Relaxed structures: Fm-3m NaBr(100) on Pm-3m KMnF3(100)

2 cells of NaBr(100) on 1 of KMnF3(100), with [010] along [011]; the film is strained by −0.3% and −0.3% in the plane and +0.3% along its normal. The learned potential PET-MAD placed the film on the substrate, for up to three pairs of terminations. DFT then relaxed up to 6 Å on each side of the interface, with the rest of the substrate held and the rest of the film rigid, and the same atoms of each slab alone.

The interface (14 Br, 30 F, 10 K, 10 Mn and 14 Na atoms), relaxed in r2SCAN+rVV10:
78
Lattice="5.8731 0 0 0 5.8731 0 0 0 51.84" pbc="T T F"
F 5.864 0.002 6.778
F 2.938 2.936 6.78
K 2.943 0.005 6.991
K 0 2.938 6.993
Mn 2.935 2.936 8.725
Mn 5.872 5.872 8.724
F 1.47 1.468 8.782
F 4.404 1.468 8.784
F 1.469 4.408 8.779
F 4.406 4.405 8.782
F 0.002 0 10.716
F 2.935 2.936 10.718
K 2.934 0.001 10.769
K 5.871 2.937 10.771
Mn 0 0 12.692
F 1.468 1.468 12.692
F 4.405 1.468 12.692
Mn 2.937 2.937 12.692
F 1.468 4.405 12.692
F 4.405 4.405 12.692
F 0 0 14.768
K 2.937 0 14.768
K 0 2.937 14.768
F 2.937 2.937 14.768
Mn 0 0 16.845
F 1.468 1.468 16.845
F 4.405 1.468 16.845
Mn 2.937 2.937 16.845
F 1.468 4.405 16.845
F 4.405 4.405 16.845
F 0 0 18.921
K 2.937 0 18.921
K 0 2.937 18.921
F 2.937 2.937 18.921
F 1.477 1.458 20.94
F 4.413 1.478 20.94
F 1.457 4.394 20.941
F 4.394 4.414 20.941
Mn 5.872 0 20.963
Mn 2.935 2.936 20.963
K 2.934 -0.001 22.915
K 5.871 2.936 22.914
F 5.871 0.002 23.014
F 2.933 2.936 23.014
F 4.07 1.139 25.014
F 1.134 1.799 25.015
F 4.731 4.076 25.011
F 1.794 4.735 25.013
Mn 5.869 0.001 25.063
Mn 2.933 2.937 25.063
Na 2.931 0.002 26.927
Na 5.87 2.938 26.924
Br 5.868 0.001 27.622
Br 2.933 2.938 27.622
Br 2.93 0.002 30.346
Br 5.867 2.938 30.346
Na 5.867 0.002 30.487
Na 2.931 2.938 30.487
Na 2.932 0.001 33.355
Br 5.868 0.001 33.355
Br 2.932 2.938 33.355
Na 5.868 2.938 33.355
Br 2.932 0.001 36.31
Na 5.868 0.001 36.31
Na 2.932 2.938 36.31
Br 5.868 2.938 36.31
Na 2.932 0.001 39.265
Br 5.868 0.001 39.265
Br 2.932 2.938 39.265
Na 5.868 2.938 39.265
Na 0.006 0.006 42.239
Br 2.935 0.001 42.203
Na 2.943 2.943 42.239
Br 5.871 2.937 42.203
Na 2.937 0.001 45.105
Na 0 2.938 45.105
Br 2.936 2.936 45.237
Br 0 5.872 45.237

The strained slab of Fm-3m NaBr(100) alone (14 Br and 14 Na atoms), relaxed in r2SCAN+rVV10:
28
Lattice="5.8731 0 0 0 5.8731 0 0 0 32" pbc="T T F"
Br 2.941 2.934 7.081
Br 0.004 5.871 7.082
Na 0.006 2.935 7.215
Na 2.941 5.871 7.216
Br 0.001 2.934 10.108
Na 2.938 2.936 10.069
Br 2.937 5.871 10.11
Na 5.872 5.87 10.064
Br 2.933 2.936 13.037
Na 5.87 2.936 13.037
Na 2.933 5.872 13.037
Br 5.87 5.872 13.037
Na 2.933 2.936 15.992
Br 5.87 2.936 15.992
Br 2.933 5.872 15.992
Na 5.87 5.872 15.992
Br 2.933 2.936 18.947
Na 5.87 2.936 18.947
Na 2.933 5.872 18.947
Br 5.87 5.872 18.947
Na 0.008 0.004 21.921
Br 0 2.935 21.885
Na 2.945 2.94 21.921
Br 2.937 5.871 21.885
Na 0.002 2.936 24.786
Na 2.938 5.872 24.786
Br 2.938 2.933 24.919
Br 0.001 5.87 24.919

The interface (14 Br, 30 F, 10 K, 10 Mn and 14 Na atoms), relaxed in r2SCAN+rVV10:
78
Lattice="5.8731 0 0 0 5.8731 0 0 0 51.84" pbc="T T F"
Mn 5.871 0.001 6.704
F 1.468 1.473 6.652
F 4.406 1.469 6.651
Mn 2.934 2.937 6.703
F 1.464 4.411 6.652
F 4.401 4.406 6.651
K 2.941 0.003 8.591
K 0 2.944 8.594
F 5.87 0 8.662
F 2.935 2.936 8.662
Mn 5.872 -0.001 10.636
F 1.467 1.47 10.633
F 4.403 1.468 10.633
Mn 2.934 2.935 10.636
F 1.468 4.409 10.632
F 4.407 4.403 10.633
F 0 0 12.604
K 2.937 0 12.604
K 0 2.937 12.604
F 2.937 2.937 12.604
Mn 0 0 14.681
F 1.468 1.468 14.681
F 4.405 1.468 14.681
Mn 2.937 2.937 14.681
F 1.468 4.405 14.681
F 4.405 4.405 14.681
F 0 0 16.757
K 2.937 0 16.757
K 0 2.937 16.757
F 2.937 2.937 16.757
Mn 0 0 18.834
F 1.468 1.468 18.834
F 4.405 1.468 18.834
Mn 2.937 2.937 18.834
F 1.468 4.405 18.834
F 4.405 4.405 18.834
K 0.002 2.934 20.811
K 2.935 5.871 20.811
F 2.932 2.932 20.877
F 0.006 5.87 20.877
F 1.472 1.461 22.83
F 4.408 1.463 22.822
F 1.471 4.399 22.829
F 4.408 4.397 22.82
Mn 2.939 2.93 22.946
Mn 0.002 5.867 22.946
K 0.002 2.929 24.59
K 2.945 5.865 24.59
F 2.939 2.933 25.005
F 5.862 5.867 25.005
Na 2.928 2.931 27.345
Na 5.862 5.867 27.345
Br 5.863 2.931 27.593
Br 2.923 5.868 27.592
Br 2.923 2.93 30.393
Br 5.859 5.867 30.393
Na 5.86 2.93 30.464
Na 2.922 5.867 30.463
Na 2.921 2.931 33.369
Br 5.857 2.931 33.369
Br 2.921 5.868 33.369
Na 5.857 5.868 33.369
Br 2.921 2.931 36.325
Na 5.857 2.931 36.325
Na 2.921 5.868 36.325
Br 5.857 5.868 36.325
Na 2.921 2.931 39.28
Br 5.857 2.931 39.28
Br 2.921 5.868 39.28
Na 5.857 5.868 39.28
Br 2.924 2.93 42.218
Br 5.86 5.867 42.218
Na 2.932 -0.001 42.254
Na 5.868 2.936 42.254
Na 2.925 2.931 45.119
Na 5.862 5.868 45.119
Br 5.862 2.929 45.251
Br 2.925 5.865 45.251
